Relaxed point defects in Er5Cu2Pd2 (I4/mmm)

Each is one defect in a periodic cell, named by the atoms that it adds and removes. Nearby atoms may have rearranged, and its site needn't be the most stable one. Unless it was free, the lattice is the bulk crystal's, which may come from another functional.

One interstitial H atom (Cu4Er10HPd4, net moment 1.5 μB), relaxed in r2SCAN with the lattice free:
19
Lattice="3.4694 3.4694 0 3.4642 -3.4642 0 -5.1963 5.1963 -16.063" pbc="T T T"
Er -1.774 5.193 -16.013
Er 1.696 5.199 -16.013
Cu -0.037 3.472 -14.328
Cu -0.04 6.92 -14.328
Er -1.776 5.194 -12.647
Er 1.698 5.198 -12.647
Pd -0.041 3.482 -10.983
Pd -0.037 6.91 -10.983
Er 1.683 1.73 -9.266
Er 1.704 5.197 -9.266
H -0.041 1.729 -7.981
Er -0.04 3.453 -6.696
Er 3.427 3.474 -6.696
Pd 1.712 1.73 -4.979
Pd 5.139 1.734 -4.979
Er 3.424 -0.006 -3.315
Er 3.427 3.469 -3.315
Cu 1.701 1.733 -1.634
Cu 5.149 1.73 -1.634
